Relaxed structures from a DFT study of these cases:
- Si on In's site with added H near the interface of amorphous HfO2 on amorphous In2O3
- Si on In's site near the interface of amorphous HfO2 on amorphous In2O3

They can include metastable forms and reference structures, such as a clean host or a free molecule. Learned potentials proposed many of the starting structures, and made any amorphous part.

A periodic cell (HHf40In51O158Si, charge +4), relaxed in r2SCAN:
251
Lattice="11 0 0 0 11 0 0 0 26.2338" pbc="T T T"
O 10.893 9.507 0.023
Hf 5.403 5.49 0.182
O 9.517 7.203 0.308
Hf 7.73 8.211 0.265
O 5.837 9.503 0.264
O 1.102 0.847 0.538
O 10.926 4.587 0.469
In 9.807 0.23 0.618
O 3.791 6.52 0.602
O 7.724 0.893 0.738
In 1.715 5.741 0.756
O 2.722 3.713 0.966
O 2.811 9.716 1.129
In 0.781 2.879 1.32
In 5.748 0.374 1.405
In 4.345 8.347 1.448
O 3.814 1.316 1.597
O 8.676 9.428 1.72
O 9.932 1.983 1.854
O 6.574 7.466 1.863
In 10.681 8.423 1.94
In 7.963 2.846 1.99
O 5.589 4.69 1.986
O 1.451 7.374 2.173
In 2.17 0.188 2.459
O 6.137 2.069 2.659
In 4.249 3.116 2.669
O 1.075 4.865 2.881
O 8.274 4.666 3.063
O 0.221 10.267 3.11
O 1.397 2.004 3.24
In 7.407 9.049 3.345
O 5.639 10.212 3.275
In 6.542 5.917 3.381
O 4.236 7.554 3.429
In 10.166 5.378 3.545
O 9.891 7.483 3.709
In 2.389 6.519 3.813
In 10.355 1.428 3.867
O 8.316 1.92 4.081
O 3.575 4.51 4.16
O 2.716 10.599 4.511
In 6.407 0.926 4.576
In 1.644 3.634 4.592
O 4.416 1.966 4.668
O 10.485 3.484 4.733
O 7.052 7.487 4.667
In 4.252 9.079 4.879
O 7.874 10.294 5.016
In 0.84 9.651 5.054
O 6.456 4.891 5.318
In 8.328 3.583 5.397
O 2.266 8.105 5.37
O 1.393 5.613 5.556
In 8.962 7.592 5.637
O 10.75 0.522 5.694
O 9.217 5.543 5.67
In 4.83 3.658 5.819
In 3.275 0.884 6.14
O 5.126 10.66 6.238
O 6.791 2.316 6.258
O 1.943 2.607 6.402
O 10.394 8.933 6.49
O 4.674 7.891 6.68
In 9.021 10.624 6.66
In 6.14 6.353 6.839
In 10.838 4.973 6.876
In 2.714 6.717 6.997
O 4.29 5.185 7.222
O 7.551 7.985 7.253
O 9.763 3.163 7.406
In 0.404 1.666 7.454
O 4.271 2.301 7.558
O 1.95 10.918 7.606
In 5.772 9.355 7.839
In 6.1 1.425 8.01
O 1.592 5.016 8.129
O 10.244 6.521 8.2
O 10.25 0.149 8.338
O 7.488 10.794 8.283
In 3.026 3.646 8.521
In 0.479 9.251 8.491
O 7.322 5.393 8.554
O 1.857 7.686 8.649
In 8.462 7.195 8.956
O 4.78 10.947 9.132
In 8.744 3.582 9.213
O 1.5 2.252 9.35
O 5.813 7.907 9.351
O 6.846 2.694 9.454
In 2.623 0.43 9.581
In 0.722 6.035 9.703
O 9.639 8.883 9.653
In 8.927 10.979 9.935
In 6.055 4.599 10.043
H 2.996 7.491 10.014
O 4.077 4.395 10.16
O 10.294 4.522 10.151
O 1.312 10.028 10.381
O 9.377 1.929 10.639
Si 6.136 7.879 10.917
O 3.232 7.422 10.97
O 7.779 7.468 11.043
In 5.312 0.314 11.104
In 0.322 2.924 11.086
O 3.489 1.159 11.392
O 0.391 7.141 11.433
O 7.577 4.429 11.468
O 1.617 4.72 11.504
O 5.982 9.347 11.618
O 5.618 6.491 11.662
In 9.672 8.297 11.749
In 3.585 5.487 11.917
In 1.855 8.697 11.87
O 8.969 10.276 11.942
O 6.837 1.016 12.186
In 8.209 2.658 12.386
O 0.891 1.592 12.745
In 7.495 5.989 12.82
O 10.155 3.694 12.901
In 0.107 5.523 12.884
In 2.971 2.345 13.083
O 4.424 3.846 13.118
O 0.195 9.054 13.246
O 9.34 6.872 13.318
In 7.291 10.293 13.309
O 3.169 9.199 13.415
In 10.4 10.957 13.38
O 3.444 6.352 13.881
O 6.146 8.566 13.945
O 9.195 1.544 13.968
O 7.159 3.336 14.196
O 1.587 3.885 14.17
O 6.363 5.956 14.543
O 3.688 1.029 14.561
Hf 0.079 2.639 14.577
O 8.878 9.452 14.617
Hf 4.238 8.05 14.674
O 0.575 6.319 14.785
In 2.229 10.491 14.8
Hf 5.397 4.111 14.89
O 6.906 0.316 15.132
O 0.479 0.545 15.146
Hf 10.406 8.004 15.144
O 6.323 8.478 15.421
Hf 2.317 5.455 15.474
Hf 7.96 2.126 15.662
O 9.635 3.553 15.673
O 1.206 8.817 15.668
O 3.555 3.853 15.879
O 3.826 9.689 16.044
O 9.03 6.389 16.139
Hf 4.912 0.603 16.221
O 5.89 2.511 16.293
O 3.367 7.113 16.304
Hf 7.076 6.701 16.446
Hf 8.087 10.006 16.521
O 9.19 0.729 16.605
O 0.914 2.486 16.568
O 5.699 5.198 16.738
O 9.845 8.918 16.927
Hf 9.351 4.686 17.306
Hf 0.128 0.846 17.434
O 1.747 5.046 17.358
Hf 2.299 8.52 17.39
O 8.043 3.148 17.523
O 7.239 8.35 17.528
O 6.281 10.789 17.477
O 3.568 1.091 17.575
Hf 2.568 3.119 17.66
O 1.342 10.31 17.949
Hf 6.271 3.906 18.106
O 0.76 7.43 18.106
O 7.631 5.582 18.255
O 4.41 3.341 18.552
O 10.609 4.451 18.769
O 8.523 10.165 18.781
O 1.487 1.666 18.939
O 10.054 1.551 19.025
Hf 10.16 8.601 18.985
Hf 6.527 9.651 19.121
O 3.194 9.022 19.181
Hf 2.908 0.122 19.421
Hf 1.238 5.8 19.367
O 5.8 7.849 19.525
O 2.131 3.876 19.614
O 3.164 6.256 19.6
O 8.972 7.296 19.822
O 4.953 10.739 19.885
Hf 0.214 2.927 20.145
O 6.098 4.476 20.112
Hf 7.107 6.414 20.287
Hf 8.929 0.542 20.414
O 10.526 9.983 20.37
O 7.195 1.787 20.546
Hf 4.081 3.628 20.527
O 0.427 7.5 20.588
Hf 4.013 7.636 20.604
O 3.63 1.671 20.8
O 7.193 10.221 21.026
O 0.3 4.933 21.156
O 1.963 10.692 21.22
O 9.568 2.461 21.322
O 8.452 5.124 21.256
Hf 5.635 0.754 21.544
O 5.452 6.626 21.634
Hf 7.472 3.463 21.815
Hf 0.86 9.101 21.839
O 3.196 4.703 21.949
Hf 9.873 6.54 21.868
O 1.081 2.461 21.975
O 7.809 7.553 22.002
O 5.378 2.829 22.128
O 2.733 7.992 22.116
O 9.265 0.132 22.373
O 9.996 8.525 22.678
O 4.258 10.882 22.712
Hf 2.491 1.056 22.814
Hf 8.028 9.551 22.898
Hf 1.308 4.439 23.011
O 6.499 4.752 23.202
O 0.55 6.429 23.226
Hf 10.23 1.755 23.274
O 6.765 0.293 23.479
O 8.216 2.739 23.487
Hf 6.59 6.751 23.486
Hf 4.447 4.38 23.568
O 6.174 8.787 23.658
O 0.809 0.528 23.751
O 2.994 2.808 23.793
O 9.083 6.283 23.916
O 1.16 8.979 23.898
O 10.757 3.63 24.008
Hf 2.639 7.279 24.113
O 4.664 6.356 24.189
O 2.525 5.215 24.433
Hf 5.038 10.284 24.535
Hf 10.454 7.863 24.737
O 3.144 0.423 24.838
O 8.578 9.038 24.823
O 9.361 1.094 25.005
O 3.539 8.896 24.958
Hf 7.431 1.761 25.088
In 9.399 4.715 25.309
O 4.976 3.818 25.456
O 5.492 1.106 25.568
O 6.885 6.576 25.576
O 1.245 7.279 25.639
Hf 1.8 10.108 25.585
In 3.542 2.229 25.863
O 7.865 3.551 26.148

A periodic cell (HHf40In51O158Si, charge +2), relaxed in r2SCAN:
251
Lattice="11 0 0 0 11 0 0 0 26.2338" pbc="T T T"
O 10.886 9.461 0.051
Hf 5.371 5.44 0.172
O 10.955 4.517 0.323
O 9.512 7.194 0.325
Hf 7.724 8.208 0.28
O 5.848 9.452 0.254
O 1.091 0.771 0.545
In 9.802 0.2 0.593
O 7.707 0.845 0.676
In 1.692 5.69 0.718
O 3.798 6.487 0.688
O 2.694 3.645 0.964
O 2.846 9.589 1.249
In 5.739 0.311 1.386
In 0.722 2.865 1.364
O 3.775 1.237 1.577
In 4.469 8.296 1.554
O 8.647 9.417 1.745
O 9.884 1.924 1.865
In 7.922 2.824 1.968
O 5.588 4.644 1.977
O 6.615 7.466 1.969
In 10.594 8.367 1.997
O 1.302 7.218 2.23
In 2.131 0.141 2.484
O 6.096 2.005 2.619
In 4.213 3.074 2.622
O 0.915 4.685 2.815
O 8.304 4.708 2.844
O 0.188 10.188 3.116
O 5.635 10.096 3.225
O 1.305 1.913 3.264
In 6.609 5.833 3.38
O 4.229 7.488 3.508
In 7.461 8.944 3.454
In 10.107 5.344 3.609
In 2.38 6.445 3.805
O 9.67 7.474 3.771
In 10.252 1.365 3.905
O 8.232 1.956 4.063
O 3.468 4.482 4.085
O 2.643 10.569 4.529
In 6.335 0.861 4.561
O 4.307 1.952 4.602
In 1.574 3.568 4.559
O 10.422 3.397 4.834
O 6.983 7.367 4.849
In 4.183 9.067 4.895
O 7.874 10.325 4.969
In 0.773 9.628 5.08
O 6.394 4.755 5.263
O 2.221 8.058 5.339
O 1.199 5.595 5.449
In 8.24 3.414 5.579
O 9.089 5.407 5.63
O 10.623 0.442 5.724
In 4.736 3.603 5.796
In 8.981 7.452 5.848
In 3.226 0.878 6.138
O 5.067 10.649 6.111
O 6.651 2.17 6.258
O 1.845 2.595 6.395
O 10.414 8.869 6.521
In 5.939 6.398 6.58
In 10.755 4.785 6.807
O 4.601 7.988 6.789
In 8.878 10.435 6.761
O 4.094 5.231 7.001
In 2.538 6.714 6.974
O 7.685 8.398 7.346
In 0.337 1.583 7.459
O 4.174 2.345 7.546
O 9.66 3.06 7.469
O 1.904 10.94 7.582
In 5.709 9.485 7.855
O 1.459 5.04 8.084
O 9.919 6.336 8.057
In 5.988 1.477 8.164
O 10.146 0.115 8.386
O 7.426 10.9 8.376
In 2.913 3.684 8.521
O 6.662 6.079 8.54
In 0.507 9.415 8.502
O 1.615 7.689 8.562
O 6.85 3.154 8.927
O 4.733 10.962 9.034
H 6.007 7.209 9.13
In 8.372 7.3 9.052
O 1.463 2.224 9.336
In 8.806 3.425 9.404
In 0.464 6.169 9.534
In 2.782 0.5 9.583
O 5.804 8.131 9.608
O 9.728 8.848 9.732
In 8.817 10.819 10.024
O 10.421 4.432 10.114
O 4.022 4.497 10.055
In 6.039 4.712 10.056
O 1.424 10.103 10.326
O 9.302 1.775 10.723
In 0.311 2.868 11.123
O 8.425 6.774 11.059
O 3.565 7.6 11.066
Si 5.192 7.805 11.131
O 7.591 4.027 11.327
O 3.418 1.329 11.426
O 0.656 7.018 11.439
O 5.681 6.294 11.508
O 1.816 4.384 11.755
In 9.771 8.172 11.819
In 1.904 8.721 11.756
In 3.628 5.519 11.905
O 8.844 10.105 12.041
O 6.61 0.578 12.126
O 5.613 8.966 12.15
In 7.867 2.195 12.341
In 4.604 0.091 12.515
O 0.767 1.713 12.815
In 8.258 5.438 12.756
In 2.798 2.685 12.999
O 10.048 4.002 12.959
In 0.431 5.549 13.035
O 4.476 3.942 13.076
O 0.237 9.122 13.166
O 3.087 9.533 13.251
O 9.648 6.896 13.509
In 7.16 9.917 13.474
In 10.272 10.922 13.471
O 3.536 6.535 13.835
O 9.235 1.647 13.942
O 7.001 2.962 14.062
O 1.536 4.021 14.32
O 5.262 10.277 14.347
O 3.589 1.24 14.368
O 7.014 5.523 14.426
Hf 0.005 2.748 14.607
Hf 4.294 8.355 14.644
O 8.887 9.402 14.711
Hf 5.526 4.119 14.773
O 6.2 7.982 14.834
In 2.178 10.673 14.79
O 0.783 6.432 14.933
O 7.194 0.397 15.244
O 0.411 0.629 15.188
Hf 10.478 7.989 15.223
Hf 2.537 5.6 15.527
O 1.237 8.945 15.642
Hf 7.998 2.204 15.708
O 9.564 3.694 15.679
O 3.639 3.906 15.83
Hf 5.034 0.583 16.03
O 3.678 9.838 16.139
O 9.169 6.54 16.232
Hf 7.112 6.805 16.168
O 5.941 2.601 16.288
O 3.492 7.29 16.278
O 0.892 2.597 16.569
O 5.729 5.348 16.56
Hf 8.22 10.139 16.606
O 9.278 0.891 16.691
O 9.965 9.07 17.012
Hf 9.332 4.817 17.349
O 7.194 8.475 17.304
Hf 0.196 0.913 17.439
O 3.588 1.179 17.412
O 1.934 5.159 17.396
Hf 2.342 8.614 17.351
O 6.254 10.861 17.451
Hf 2.642 3.157 17.575
O 8.035 3.255 17.59
Hf 6.249 4.062 18
O 1.364 10.351 18.025
O 0.811 7.484 18.129
O 7.602 5.701 18.22
O 4.436 3.426 18.533
O 10.667 4.535 18.74
O 8.505 10.215 18.8
O 1.554 1.736 18.903
Hf 10.258 8.667 19.034
Hf 6.512 9.681 19.049
O 10.118 1.583 19.052
O 3.323 9.055 19.105
Hf 2.987 0.187 19.293
Hf 1.308 5.864 19.36
O 5.85 7.877 19.495
O 2.163 3.924 19.599
O 3.23 6.279 19.702
O 9.023 7.349 19.813
O 4.994 10.823 19.836
Hf 0.261 2.99 20.101
O 6.126 4.532 20.083
Hf 7.141 6.454 20.247
Hf 8.921 0.587 20.392
O 10.513 10.076 20.431
Hf 4.097 3.705 20.499
O 7.208 1.824 20.56
O 0.465 7.623 20.641
Hf 4.049 7.73 20.618
O 3.662 1.727 20.773
O 7.153 10.225 21.007
O 0.329 5.01 21.143
O 2.096 10.678 21.072
O 9.592 2.51 21.304
O 8.481 5.174 21.255
Hf 5.652 0.789 21.509
O 5.484 6.685 21.631
Hf 7.484 3.51 21.791
Hf 9.906 6.62 21.848
O 1.129 2.536 21.923
Hf 0.872 9.293 21.929
O 3.201 4.71 21.98
O 7.836 7.582 22.004
O 5.388 2.869 22.117
O 2.764 8.064 22.145
O 9.138 0.188 22.354
Hf 2.503 1.057 22.685
O 10.002 8.581 22.729
O 4.273 10.907 22.689
Hf 8.008 9.558 22.882
Hf 1.3 4.457 22.992
O 0.71 0.319 23.195
Hf 10.218 1.744 23.189
O 6.507 4.76 23.212
O 0.539 6.437 23.271
O 6.748 0.281 23.494
O 8.196 2.73 23.46
Hf 6.601 6.752 23.483
Hf 4.45 4.338 23.573
O 6.152 8.783 23.639
O 2.99 2.755 23.788
O 10.746 3.6 23.941
O 9.062 6.292 23.921
O 1.181 8.954 23.966
Hf 2.642 7.258 24.093
O 4.662 6.318 24.196
O 2.505 5.197 24.453
Hf 4.999 10.254 24.501
O 2.977 0.331 24.781
Hf 10.45 7.854 24.757
O 8.55 9.028 24.838
O 9.399 1.091 24.964
Hf 7.422 1.702 25.045
O 3.577 8.832 24.996
In 9.367 4.654 25.244
O 5.428 1.053 25.546
O 4.931 3.764 25.462
O 6.842 6.581 25.614
O 1.293 7.316 25.684
Hf 1.854 9.928 25.733
In 3.468 2.137 25.837
O 7.835 3.502 26.106

A periodic cell (HHf40In51O158Si, charge +2), relaxed in r2SCAN:
251
Lattice="11 0 0 0 11 0 0 0 26.2338" pbc="T T T"
O 10.878 9.469 0.056
Hf 7.704 8.182 0.236
O 5.866 9.461 0.231
Hf 5.516 5.465 0.302
O 9.513 7.162 0.278
O 0.001 4.55 0.364
In 9.851 0.239 0.594
O 1.082 0.775 0.57
In 1.785 5.701 0.608
O 3.873 6.466 0.637
O 7.744 0.851 0.693
O 2.715 3.649 0.985
O 2.863 9.592 1.234
In 5.753 0.301 1.384
In 0.754 2.897 1.408
O 3.782 1.228 1.591
In 4.459 8.28 1.568
O 6.508 7.267 1.782
O 8.622 9.307 1.752
O 9.897 1.966 1.891
In 7.914 2.819 2.011
In 10.622 8.305 1.968
O 5.602 4.563 2.068
O 1.385 7.2 2.151
In 2.135 0.113 2.501
O 6.108 1.95 2.669
In 4.209 3.022 2.677
O 0.953 4.692 2.901
O 8.277 4.692 2.914
O 0.166 10.173 3.085
O 5.607 10.035 3.177
O 1.343 1.905 3.283
In 7.435 8.963 3.415
In 6.546 5.815 3.46
O 4.213 7.414 3.514
In 10.105 5.317 3.638
In 2.331 6.383 3.799
O 9.906 7.453 3.849
In 10.277 1.383 3.908
O 8.233 1.916 4.126
O 3.503 4.399 4.162
O 2.611 10.485 4.536
In 6.312 0.817 4.606
In 1.582 3.538 4.628
O 4.335 1.851 4.673
O 7.065 7.402 4.694
O 10.434 3.372 4.859
In 4.145 8.942 4.948
In 0.701 9.518 5.033
O 7.799 10.287 5.008
O 2.171 7.995 5.349
O 6.384 4.757 5.385
O 1.264 5.531 5.539
In 8.236 3.404 5.605
O 9.092 5.386 5.628
O 10.655 0.439 5.711
In 4.754 3.506 5.87
In 8.905 7.424 5.866
In 3.192 0.768 6.162
O 5.019 10.49 6.18
O 6.651 2.129 6.358
O 1.873 2.544 6.44
O 10.272 8.899 6.524
In 8.905 10.579 6.694
O 4.535 7.748 6.823
In 10.72 4.818 6.859
In 5.99 6.176 6.954
In 2.552 6.648 7.019
O 4.1 5.053 7.167
O 7.362 7.826 7.347
In 0.328 1.587 7.492
O 9.599 3.06 7.463
O 4.146 2.192 7.641
O 1.845 10.893 7.608
In 5.641 9.229 7.941
O 9.864 6.385 8.071
In 5.934 1.232 8.186
O 1.427 5.005 8.151
O 7.403 10.638 8.287
O 10.103 0.136 8.385
In 2.891 3.629 8.526
In 0.403 9.369 8.503
O 7.092 5.253 8.637
O 1.562 7.674 8.552
O 4.675 10.735 9.101
In 8.166 7.113 9.179
O 1.429 2.202 9.349
In 8.63 3.519 9.318
O 6.782 2.533 9.484
In 0.386 6.172 9.537
In 2.743 0.443 9.562
O 6.012 7.984 9.667
O 9.609 8.797 9.703
In 8.753 10.807 9.996
O 10.301 4.444 10.091
O 3.976 4.577 10.058
In 5.947 4.348 10.183
O 1.342 10.086 10.327
O 9.3 1.771 10.698
O 3.626 7.612 10.974
In 0.205 2.871 11.074
Si 5.249 7.858 11.076
O 8.392 6.777 11.195
O 3.43 1.355 11.357
O 7.591 4.048 11.397
O 0.689 7.018 11.44
O 1.762 4.376 11.709
O 5.668 6.318 11.696
In 1.923 8.72 11.722
In 9.771 8.194 11.802
In 3.498 5.582 11.866
O 8.842 10.124 12.033
O 6.603 0.558 12.132
O 5.584 8.957 12.195
In 7.859 2.166 12.279
In 4.597 0.12 12.475
H 6.032 6.264 12.622
O 0.757 1.734 12.784
In 8.4 5.371 12.809
In 2.776 2.707 12.915
O 4.456 3.995 12.995
O 10.1 4.018 12.962
In 0.477 5.58 13.06
O 0.234 9.136 13.157
O 3.073 9.587 13.203
In 10.297 10.967 13.401
O 9.72 6.904 13.513
In 7.156 9.927 13.478
O 3.466 6.611 13.771
O 9.241 1.671 13.917
O 7.052 3.029 14.035
O 6.821 5.657 14.155
O 3.583 1.299 14.319
O 1.562 4.049 14.297
O 5.241 10.337 14.328
Hf 0.023 2.767 14.592
Hf 4.279 8.424 14.599
Hf 5.515 4.123 14.706
O 8.878 9.402 14.704
O 6.194 8.063 14.798
In 2.182 10.734 14.76
O 0.782 6.442 14.988
O 7.203 0.415 15.225
O 0.408 0.66 15.168
Hf 10.502 8.034 15.194
Hf 2.554 5.636 15.524
O 1.261 8.987 15.606
Hf 8.01 2.22 15.678
O 9.57 3.725 15.651
O 3.666 3.948 15.806
Hf 5.043 0.619 16.015
Hf 7.111 6.874 16.109
O 3.671 9.883 16.108
O 9.125 6.542 16.155
O 3.522 7.329 16.243
O 5.95 2.613 16.25
O 0.908 2.632 16.549
O 5.815 5.343 16.461
Hf 8.236 10.163 16.59
O 9.29 0.916 16.677
O 9.97 9.073 16.992
Hf 9.329 4.849 17.324
O 7.198 8.495 17.271
Hf 2.351 8.655 17.322
Hf 0.204 0.956 17.429
O 3.599 1.218 17.398
O 1.963 5.192 17.387
O 6.258 10.886 17.431
Hf 2.654 3.193 17.572
O 8.045 3.278 17.565
Hf 6.263 4.089 17.966
O 1.363 10.387 18.007
O 0.827 7.519 18.101
O 7.602 5.733 18.192
O 4.447 3.481 18.516
O 10.676 4.576 18.709
O 8.519 10.246 18.782
O 1.567 1.781 18.887
O 10.129 1.627 19.042
Hf 10.276 8.705 19.019
Hf 6.524 9.731 19.044
O 3.336 9.109 19.068
Hf 2.998 0.233 19.287
Hf 1.312 5.905 19.345
O 5.866 7.926 19.453
O 2.174 3.967 19.593
O 3.233 6.325 19.674
O 9.038 7.383 19.786
O 5.004 10.859 19.839
Hf 0.271 3.036 20.096
O 6.146 4.559 20.051
Hf 7.158 6.486 20.207
Hf 8.936 0.628 20.392
O 10.525 10.12 20.415
Hf 4.117 3.758 20.498
O 7.223 1.867 20.561
O 0.479 7.666 20.609
Hf 4.058 7.783 20.573
O 3.682 1.778 20.754
O 7.173 10.275 20.997
O 0.328 5.046 21.126
O 2.102 10.742 21.062
O 8.486 5.213 21.234
O 9.61 2.549 21.302
Hf 5.664 0.839 21.509
O 5.492 6.716 21.548
Hf 7.488 3.557 21.795
Hf 9.919 6.652 21.835
O 1.149 2.592 21.917
Hf 0.886 9.337 21.904
O 3.212 4.748 21.987
O 7.842 7.619 21.986
O 5.397 2.913 22.113
O 2.777 8.147 22.092
O 9.158 0.231 22.354
Hf 2.515 1.113 22.693
O 10.015 8.619 22.701
O 4.282 10.973 22.696
Hf 8.023 9.598 22.873
Hf 1.316 4.503 22.989
O 0.726 0.39 23.206
Hf 10.23 1.802 23.193
O 6.498 4.811 23.187
O 0.625 6.505 23.208
Hf 6.534 6.814 23.413
O 6.767 0.332 23.505
O 8.202 2.776 23.467
Hf 4.458 4.395 23.605
O 6.146 8.848 23.597
O 3.017 2.799 23.804
O 9.183 6.309 23.888
O 1.183 9.02 23.938
O 10.765 3.655 23.953
O 4.604 6.417 24.036
Hf 2.643 7.31 24.032
O 2.497 5.237 24.487
Hf 5.007 10.3 24.505
Hf 10.466 7.89 24.727
O 2.993 0.377 24.806
O 8.554 9.036 24.817
O 9.421 1.138 24.971
O 3.577 8.878 24.958
Hf 7.452 1.744 25.059
In 9.403 4.728 25.295
O 4.962 3.866 25.5
O 6.867 6.579 25.489
O 5.455 1.104 25.567
O 1.313 7.378 25.65
Hf 1.862 9.948 25.726
In 3.512 2.183 25.853
O 7.852 3.553 26.142

A periodic cell (HHf40In51O158Si, charge +2), relaxed in r2SCAN:
251
Lattice="11 0 0 0 11 0 0 0 26.2338" pbc="T T T"
O 10.885 9.472 0.059
Hf 5.454 5.453 0.241
O 5.859 9.469 0.243
O 9.514 7.179 0.296
Hf 7.717 8.197 0.254
O 10.98 4.544 0.373
In 9.835 0.231 0.592
O 1.088 0.78 0.569
O 7.735 0.854 0.69
In 1.749 5.705 0.669
O 3.843 6.476 0.656
O 2.712 3.655 0.981
O 2.863 9.604 1.236
In 5.752 0.315 1.393
In 0.755 2.888 1.398
O 3.786 1.243 1.596
In 4.459 8.29 1.554
O 8.64 9.357 1.752
O 9.9 1.956 1.883
O 6.546 7.368 1.856
In 7.924 2.822 1.999
O 5.599 4.6 2.026
In 10.622 8.344 1.985
O 1.37 7.234 2.185
In 2.145 0.131 2.5
O 6.116 1.979 2.66
In 4.222 3.045 2.676
O 0.973 4.717 2.886
O 8.295 4.695 2.895
O 0.192 10.188 3.12
O 5.629 10.08 3.208
O 1.346 1.922 3.284
In 6.575 5.82 3.421
In 7.426 8.95 3.409
O 4.209 7.453 3.504
In 10.117 5.319 3.631
In 2.349 6.414 3.812
O 9.835 7.45 3.804
In 10.284 1.385 3.903
O 8.244 1.919 4.124
O 3.512 4.431 4.159
O 2.656 10.521 4.534
In 6.344 0.83 4.612
In 1.591 3.558 4.626
O 4.359 1.891 4.666
O 7.027 7.388 4.728
O 10.434 3.397 4.827
In 4.188 8.978 4.937
O 7.851 10.263 5.009
In 0.775 9.591 5.078
O 6.431 4.754 5.336
O 2.213 8.025 5.386
O 1.28 5.556 5.537
In 8.27 3.42 5.604
O 10.67 0.47 5.72
O 9.123 5.428 5.66
In 8.949 7.482 5.804
In 4.792 3.545 5.862
O 5.068 10.536 6.149
In 3.23 0.804 6.163
O 6.685 2.153 6.358
O 1.875 2.562 6.442
O 10.361 8.903 6.537
In 8.944 10.574 6.704
In 6.091 6.265 6.832
O 4.609 7.806 6.812
In 10.744 4.866 6.888
In 2.628 6.646 7.005
O 4.184 5.111 7.156
O 7.477 7.92 7.311
In 0.343 1.596 7.505
O 9.63 3.093 7.464
O 4.172 2.225 7.596
O 1.874 10.882 7.589
In 5.718 9.313 7.892
O 1.488 5.032 8.134
O 10.021 6.47 8.122
In 5.963 1.31 8.207
O 7.442 10.715 8.285
O 10.151 0.118 8.391
In 2.909 3.613 8.516
O 7.171 5.345 8.549
In 0.463 9.326 8.509
O 1.814 7.685 8.682
In 8.251 7.162 9.14
O 4.692 10.795 9.058
In 8.635 3.538 9.322
O 1.436 2.201 9.352
O 6.752 2.669 9.467
In 2.756 0.45 9.564
In 0.499 6.135 9.594
O 6.122 8.123 9.613
O 9.665 8.814 9.715
H 3.137 7.827 9.789
In 8.794 10.815 9.996
O 10.329 4.443 10.065
O 3.964 4.474 10.069
In 5.98 4.573 10.118
O 1.357 10.087 10.319
O 9.27 1.791 10.69
O 3.595 7.888 10.685
Si 5.312 7.844 10.969
In 0.191 2.882 11.098
O 8.34 6.811 11.181
O 3.404 1.327 11.386
O 7.573 4.09 11.407
O 5.503 6.297 11.433
O 0.688 7.06 11.459
O 1.75 4.426 11.7
In 9.741 8.187 11.812
In 1.829 8.797 11.823
In 3.585 5.488 11.906
O 8.826 10.113 12.031
O 6.59 0.512 12.098
In 7.785 2.182 12.245
O 5.511 8.882 12.186
In 4.591 0.098 12.484
O 0.747 1.741 12.789
In 8.301 5.428 12.825
In 2.759 2.672 12.945
O 10.077 4.039 12.96
O 4.425 3.96 13.097
In 0.458 5.588 13.06
O 0.191 9.15 13.19
O 3.063 9.598 13.223
O 9.686 6.914 13.522
In 7.136 9.878 13.453
In 10.216 10.949 13.474
O 3.358 6.651 13.683
O 9.208 1.693 13.901
O 6.934 2.904 14.019
O 3.586 1.258 14.339
O 1.55 4.036 14.29
O 5.254 10.279 14.324
O 7.019 5.48 14.465
Hf 10.995 2.773 14.581
Hf 4.282 8.375 14.566
O 8.858 9.406 14.707
Hf 5.515 4.088 14.781
O 6.175 7.949 14.796
In 2.166 10.717 14.802
O 0.744 6.414 15.007
O 7.181 0.398 15.235
O 0.387 0.655 15.17
Hf 10.468 8.006 15.23
Hf 2.52 5.604 15.524
O 1.237 8.963 15.617
Hf 7.99 2.213 15.667
O 9.554 3.716 15.65
O 3.629 3.914 15.83
Hf 5.035 0.587 16.012
O 3.677 9.844 16.102
O 9.136 6.562 16.229
Hf 7.08 6.812 16.175
O 3.494 7.297 16.2
O 5.937 2.602 16.285
O 0.889 2.619 16.554
O 5.703 5.345 16.569
Hf 8.207 10.159 16.6
O 9.269 0.913 16.669
O 9.958 9.095 17.004
Hf 9.324 4.831 17.327
O 7.172 8.501 17.28
Hf 2.348 8.627 17.316
Hf 0.185 0.939 17.427
O 3.58 1.189 17.389
O 1.94 5.178 17.384
O 6.239 10.885 17.45
Hf 2.642 3.168 17.572
O 8.031 3.272 17.56
Hf 6.246 4.065 18.002
O 1.369 10.372 17.988
O 0.813 7.508 18.108
O 7.592 5.712 18.212
O 4.433 3.426 18.536
O 10.664 4.558 18.721
O 8.498 10.238 18.792
O 1.55 1.755 18.894
O 10.111 1.61 19.042
Hf 10.259 8.688 19.023
Hf 6.506 9.71 19.048
O 3.324 9.08 19.069
Hf 2.982 0.206 19.282
Hf 1.297 5.889 19.351
O 5.851 7.902 19.47
O 2.158 3.95 19.593
O 3.22 6.307 19.68
O 9.02 7.373 19.799
O 4.985 10.839 19.844
Hf 0.258 3.017 20.095
O 6.121 4.549 20.078
Hf 7.141 6.474 20.229
Hf 8.92 0.612 20.39
O 10.516 10.102 20.416
Hf 4.095 3.727 20.503
O 7.206 1.85 20.56
O 0.466 7.646 20.62
Hf 4.045 7.76 20.588
O 3.66 1.751 20.771
O 7.155 10.254 21.005
O 0.319 5.032 21.134
O 2.095 10.709 21.063
O 8.475 5.197 21.244
O 9.595 2.534 21.301
Hf 5.65 0.815 21.512
O 5.479 6.712 21.589
Hf 7.476 3.537 21.796
Hf 9.907 6.638 21.841
O 1.131 2.571 21.921
Hf 0.875 9.317 21.914
O 3.2 4.737 21.985
O 7.834 7.604 21.997
O 5.384 2.891 22.119
O 2.765 8.11 22.114
O 9.146 0.214 22.353
Hf 2.507 1.091 22.689
O 10.005 8.604 22.711
O 4.274 10.943 22.699
Hf 8.013 9.584 22.878
Hf 1.302 4.486 22.992
O 0.716 0.361 23.201
Hf 10.222 1.782 23.188
O 6.494 4.79 23.198
O 0.585 6.479 23.235
Hf 6.558 6.789 23.445
O 6.756 0.311 23.505
O 8.195 2.756 23.463
Hf 4.447 4.373 23.591
O 6.149 8.822 23.625
O 3 2.781 23.799
O 9.131 6.304 23.904
O 10.753 3.634 23.957
O 1.181 8.994 23.95
O 4.628 6.375 24.116
Hf 2.642 7.288 24.06
O 2.496 5.22 24.472
Hf 5.006 10.285 24.511
Hf 10.459 7.876 24.739
O 2.987 0.363 24.802
O 8.557 9.04 24.827
O 9.412 1.121 24.967
O 3.575 8.861 24.975
Hf 7.441 1.731 25.056
In 9.393 4.705 25.287
O 4.948 3.823 25.483
O 6.861 6.582 25.542
O 5.446 1.089 25.565
O 1.304 7.351 25.665
Hf 1.86 9.945 25.728
In 3.495 2.168 25.853
O 7.849 3.536 26.13
